Relaxed surfaces of Ti5ZnSb2 (I4/mcm)

Miller indices refer to the conventional cell with roughly a = 10.5 Å, c = 5.2 Å. A slab's termination, or an adsorbate's site, needn't be the most stable one. Unless it was free, the lattice is the bulk crystal's, which may come from another functional.

A (110) slab (8 Sb, 20 Ti and 4 Zn atoms), relaxed in r2SCAN:
32
Lattice="5.172 0 0 0 14.7452 0 0 0 22.0726" pbc="T T F"
Zn 1.293 0 7.379
Zn 3.879 0 7.379
Ti 2.586 2.489 8.277
Ti 0 12.256 8.277
Sb 0 3.944 8.39
Sb 2.586 10.801 8.39
Ti 2.586 5.446 8.76
Ti 0 9.3 8.76
Ti 0 1.243 9.3
Ti 2.586 13.502 9.3
Ti 0 6.343 9.879
Ti 2.586 8.403 9.879
Sb 2.586 1.259 10.685
Sb 0 13.487 10.685
Ti 1.284 3.686 11.036
Ti 3.888 3.686 11.036
Ti 1.302 11.059 11.036
Ti 3.87 11.059 11.036
Sb 2.586 6.114 11.388
Sb 0 8.631 11.388
Ti 0 1.03 12.194
Ti 2.586 13.715 12.194
Ti 0 6.129 12.772
Ti 2.586 8.616 12.772
Ti 2.586 1.927 13.312
Ti 0 12.818 13.312
Sb 0 3.429 13.683
Sb 2.586 11.317 13.683
Ti 2.586 4.884 13.796
Ti 0 9.862 13.796
Zn 1.293 7.373 14.694
Zn 3.879 7.373 14.694

A (110) slab with CO added as an adsorbate (1 C, 1 O, 8 Sb, 20 Ti and 4 Zn atoms), relaxed in r2SCAN with the first 20 atoms held:
34
Lattice="5.172 0 0 0 14.7452 0 0 0 22.0726" pbc="T T F"
Zn 1.293 0 6.129
Zn 3.879 0 6.129
Ti 2.586 2.489 7.027
Ti 0 12.256 7.027
Sb 0 3.944 7.14
Sb 2.586 10.801 7.14
Ti 2.586 5.446 7.51
Ti 0 9.3 7.51
Ti 0 1.243 8.05
Ti 2.586 13.502 8.05
Ti 0 6.343 8.629
Ti 2.586 8.403 8.629
Sb 2.586 1.259 9.435
Sb 0 13.487 9.435
Ti 1.284 3.686 9.786
Ti 3.888 3.686 9.786
Ti 1.302 11.059 9.786
Ti 3.87 11.059 9.786
Sb 2.586 6.114 10.138
Sb 0 8.631 10.138
Ti 0.032 1.012 11.015
Ti 2.651 13.757 11.051
Ti 5.153 6.155 11.531
Ti 2.602 8.604 11.523
Ti 2.367 1.885 12.102
Ti 0.113 12.893 12.117
Sb 5.069 3.476 12.426
Sb 2.658 11.283 12.427
C 1.237 14.734 12.359
Ti 2.495 4.942 12.576
Ti 0.093 9.839 12.55
O 2.494 0.117 12.928
Zn 1.29 7.387 13.452
Zn 3.881 7.393 13.472

A (110) slab with CO added as an adsorbate (1 C, 1 O, 8 Sb, 20 Ti and 4 Zn atoms), relaxed in r2SCAN with the first 20 atoms held:
34
Lattice="5.172 0 0 0 14.7452 0 0 0 22.0726" pbc="T T F"
Zn 1.293 0 6.129
Zn 3.879 0 6.129
Ti 2.586 2.489 7.027
Ti 0 12.256 7.027
Sb 0 3.944 7.14
Sb 2.586 10.801 7.14
Ti 2.586 5.446 7.51
Ti 0 9.3 7.51
Ti 0 1.243 8.05
Ti 2.586 13.502 8.05
Ti 0 6.343 8.629
Ti 2.586 8.403 8.629
Sb 2.586 1.259 9.435
Sb 0 13.487 9.435
Ti 1.284 3.686 9.786
Ti 3.888 3.686 9.786
Ti 1.302 11.059 9.786
Ti 3.87 11.059 9.786
Sb 2.586 6.114 10.138
Sb 0 8.631 10.138
Ti 0.128 0.959 11.152
Ti 2.48 13.819 11.159
Ti 5.16 6.198 11.537
Ti 2.601 8.547 11.541
Ti 2.687 2.113 12.038
Ti 5.112 12.67 12.086
Sb 5.162 3.543 12.449
Sb 2.589 11.225 12.443
Ti 2.534 4.952 12.573
Ti 0.05 9.763 12.574
C 0.848 14.277 12.571
O 1.726 0.523 12.654
Zn 1.3 7.369 13.489
Zn 3.883 7.37 13.506
